Relaxed structures: Fm-3m NbC(100) on P63mc AlN(10-10)

3 cells of NbC(100) on 2 of AlN(10-10), with [011] along [1-210]; the film is strained by +4.8% and −2.0% in the plane and −0.3% along its normal. The learned potential PET-MAD placed the film on the substrate, for up to three pairs of terminations. DFT then relaxed up to 6 Å on each side of the interface, with the rest of the substrate held and the rest of the film rigid, and the same atoms of each slab alone.

The interface (28 Al, 18 C, 28 N and 18 Nb atoms), relaxed in r2SCAN+rVV10:
92
Lattice="3.1016 0 0 0 9.9436 0 0 0 44.8" pbc="T T F"
N 3.1 3.088 7.188
N 3.1 8.06 7.188
Al 3.099 4.838 7.384
Al 3.099 9.81 7.384
N 1.548 0.605 8.018
Al 1.55 2.504 7.954
N 1.548 5.576 8.018
Al 1.55 7.476 7.954
N 1.55 3.065 9.828
N 1.55 8.037 9.828
Al 1.55 4.949 9.864
Al 1.55 9.921 9.864
N 3.1 0.586 10.714
Al 3.1 2.49 10.71
N 3.1 5.558 10.714
Al 3.1 7.461 10.71
N 0 3.066 12.508
Al 0 4.963 12.508
N 0 8.038 12.508
Al 0 9.935 12.508
N 1.551 0.58 13.404
Al 1.551 2.478 13.404
N 1.551 5.552 13.404
Al 1.551 7.449 13.404
N 1.551 3.066 15.194
Al 1.551 4.963 15.194
N 1.551 8.038 15.194
Al 1.551 9.935 15.194
N 0 0.58 16.09
Al 0 2.478 16.09
N 0 5.552 16.09
Al 0 7.449 16.09
N 0 3.066 17.881
Al 0 4.963 17.881
N 0 8.038 17.881
Al 0 9.935 17.881
N 1.551 0.58 18.776
Al 1.551 2.478 18.776
N 1.551 5.552 18.776
Al 1.551 7.449 18.776
N 1.557 3.075 20.573
Al 1.546 4.97 20.595
N 1.571 8.033 20.555
Al 1.551 9.938 20.56
N 3.099 0.611 21.436
Al 0.024 7.42 21.437
Al 0.009 2.506 21.457
N 3.094 5.528 21.51
N 0.079 8.068 23.174
Al 3.092 9.907 23.204
N 0.03 3.075 23.309
Al 3.066 5.039 23.397
N 1.528 0.456 24.09
Al 1.595 2.3 24.058
Al 1.651 7.591 24.085
N 1.5 5.74 24.191
C 2.577 7.994 26.168
C 2.812 1.474 26.434
Nb 1.312 6.121 26.426
Nb 1.353 9.862 26.354
C 2.809 4.617 26.513
Nb 1.198 3.066 26.731
Nb 2.755 8.009 28.521
C 1.233 6.39 28.615
C 1.239 9.627 28.574
Nb 2.783 1.281 28.706
C 1.238 3.026 28.735
Nb 2.785 4.796 28.765
Nb 1.227 6.361 30.839
Nb 1.228 9.653 30.824
C 2.788 1.373 30.908
Nb 1.251 3.033 30.893
C 2.789 4.694 30.936
C 2.789 8.015 30.852
Nb 2.786 1.377 33.105
C 1.236 3.035 33.105
Nb 2.786 4.692 33.105
C 1.236 6.349 33.105
Nb 2.786 8.007 33.105
C 1.236 9.664 33.105
Nb 1.237 3.035 35.295
Nb 1.237 6.35 35.295
Nb 1.237 9.665 35.295
C 2.788 1.377 35.358
C 2.788 4.691 35.358
C 2.788 8.006 35.358
Nb 2.789 1.38 37.41
Nb 2.789 4.694 37.41
Nb 2.789 8.009 37.41
C 1.24 3.034 37.61
C 1.24 6.348 37.61
C 1.24 9.663 37.61

The strained slab of Fm-3m NbC(100) alone (18 C and 18 Nb atoms), relaxed in r2SCAN+rVV10:
36
Lattice="3.1016 0 0 0 9.9436 0 0 0 25.6" pbc="T T F"
C 2.863 1.414 7.221
C 2.863 4.729 7.221
C 2.863 8.043 7.221
Nb 1.312 3.071 7.394
Nb 1.312 6.386 7.394
Nb 1.312 9.7 7.394
C 1.312 3.071 9.448
C 1.312 6.386 9.448
C 1.312 9.7 9.448
Nb 2.863 1.414 9.516
Nb 2.863 4.729 9.516
Nb 2.863 8.043 9.516
C 2.862 1.414 11.717
Nb 1.311 3.072 11.673
C 2.862 4.729 11.717
Nb 1.311 6.386 11.673
C 2.862 8.043 11.717
Nb 1.311 9.701 11.673
Nb 2.863 1.414 13.917
C 1.312 3.071 13.917
Nb 2.863 4.728 13.917
C 1.312 6.386 13.917
Nb 2.863 8.043 13.917
C 1.312 9.7 13.917
Nb 1.314 3.072 16.107
Nb 1.314 6.386 16.107
Nb 1.314 9.701 16.107
C 2.865 1.413 16.17
C 2.865 4.728 16.17
C 2.865 8.043 16.17
Nb 2.866 1.416 18.222
Nb 2.866 4.731 18.222
Nb 2.866 8.045 18.222
C 1.316 3.07 18.422
C 1.316 6.385 18.422
C 1.316 9.699 18.422
